Relaxed structures: I4/mmm In(101) on P6/mmm AlB2(10-11)

5 cells of In(101) on 4 of AlB2(10-11), with [10-1] along [1-210]; the film is strained by +3.7% and +0.8% in the plane and −3.6% along its normal. The learned potential PET-MAD placed the film on the substrate, for up to three pairs of terminations. DFT then relaxed up to 6 Å on each side of the interface, with the rest of the substrate held and the rest of the film rigid, and the same atoms of each slab alone.

The interface (Al24B48In25), relaxed in r2SCAN+rVV10:
97
Lattice="5.9766 0 0 -2.9883 8.332 0 0 0 38.4" pbc="T T F"
B -0.003 1.978 7.517
B 2.986 1.978 7.517
B -1.497 6.144 7.517
B 1.491 6.144 7.517
Al 1.488 0.308 7.66
Al 4.477 0.308 7.66
Al -0.006 4.474 7.66
Al 2.983 4.474 7.66
B 1.492 2.587 8.029
B 4.48 2.587 8.029
B -0.002 6.753 8.029
B 2.986 6.753 8.029
B 1.497 3.67 9.407
B 4.485 3.67 9.407
B 0.003 7.836 9.407
B 2.991 7.836 9.407
Al 0 1.894 9.746
Al 2.988 1.894 9.746
Al -1.494 6.06 9.746
Al 1.494 6.06 9.746
B 1.496 0.055 10.055
B 4.485 0.055 10.055
B 0.002 4.221 10.055
B 2.99 4.221 10.055
B 1.495 1.156 11.394
B 4.484 1.156 11.394
B 0.001 5.322 11.394
B 2.989 5.322 11.394
Al 1.494 3.509 11.739
Al 4.482 3.509 11.739
Al 0 7.675 11.739
Al 2.988 7.675 11.739
B 0 1.694 12.077
B 2.988 1.694 12.077
B -1.494 5.86 12.077
B 1.494 5.86 12.077
B 0 2.766 13.429
B 2.988 2.766 13.429
B -1.494 6.932 13.429
B 1.494 6.932 13.429
Al 1.494 0.956 13.759
Al 4.484 0.956 13.758
Al -0.001 5.125 13.762
Al 2.99 5.125 13.762
B 1.491 3.315 14.097
B 4.479 3.313 14.092
B -0.003 7.477 14.092
B 2.985 7.48 14.092
B -0.005 0.226 15.449
B 2.984 0.226 15.445
B -1.499 4.389 15.448
B 1.49 4.395 15.454
Al -0.001 2.584 15.822
Al 2.991 2.585 15.826
Al -1.494 6.755 15.826
Al 1.495 6.754 15.821
B 1.491 0.786 16.1
B 4.477 0.789 16.097
B -0.01 4.954 16.112
B 2.989 4.952 16.114
B 1.493 1.87 17.467
B 4.48 1.877 17.471
B -0.004 6.064 17.458
B 2.994 6.066 17.456
Al -0.002 0.028 17.948
Al 2.991 0.026 17.937
Al 1.491 4.2 17.903
Al -1.488 4.205 17.954
B 0.001 2.395 18.096
B 2.984 2.385 18.114
B -1.494 6.628 18.12
B 1.496 6.614 18.092
In 0.027 3.177 20.464
In 2.956 3.168 20.464
In 1.485 6.206 20.526
In -1.5 6.029 20.572
In 4.547 0.704 21.461
In 3.097 6.926 23.316
In 3.061 3.751 23.484
In 0.126 5.582 23.477
In 0.07 2.324 23.635
In 2.669 0.509 23.73
In 0.824 0.602 26.21
In 3.812 2.268 26.21
In 0.824 3.934 26.21
In 3.812 5.601 26.21
In 0.824 7.267 26.21
In 4.841 0.591 28.748
In 1.853 2.257 28.748
In -1.135 3.924 28.748
In 1.853 5.59 28.748
In -1.135 7.257 28.748
In 2.885 0.594 31.39
In -0.103 2.26 31.39
In 2.885 3.927 31.39
In -0.103 5.593 31.39
In 2.885 7.26 31.39

The strained slab of I4/mmm In(101) alone (In25), relaxed in r2SCAN+rVV10:
25
Lattice="5.9766 0 0 -2.9883 8.332 0 0 0 24" pbc="T T F"
In 5.144 0.492 6.851
In 2.155 2.159 6.851
In -0.833 3.825 6.851
In 2.155 5.492 6.851
In -0.833 7.158 6.851
In 3.082 0.512 9.475
In 0.094 2.178 9.475
In 3.082 3.844 9.475
In 0.094 5.511 9.475
In 3.082 7.177 9.475
In 1.165 0.498 11.994
In 4.154 2.165 11.994
In 1.165 3.831 11.994
In -1.823 5.497 11.994
In 1.165 7.164 11.994
In 5.182 0.488 14.532
In 2.194 2.154 14.532
In -0.794 3.82 14.532
In 2.194 5.487 14.532
In -0.794 7.153 14.532
In 3.226 0.49 17.173
In 0.238 2.157 17.173
In 3.226 3.823 17.173
In 0.238 5.49 17.173
In 3.226 7.156 17.173
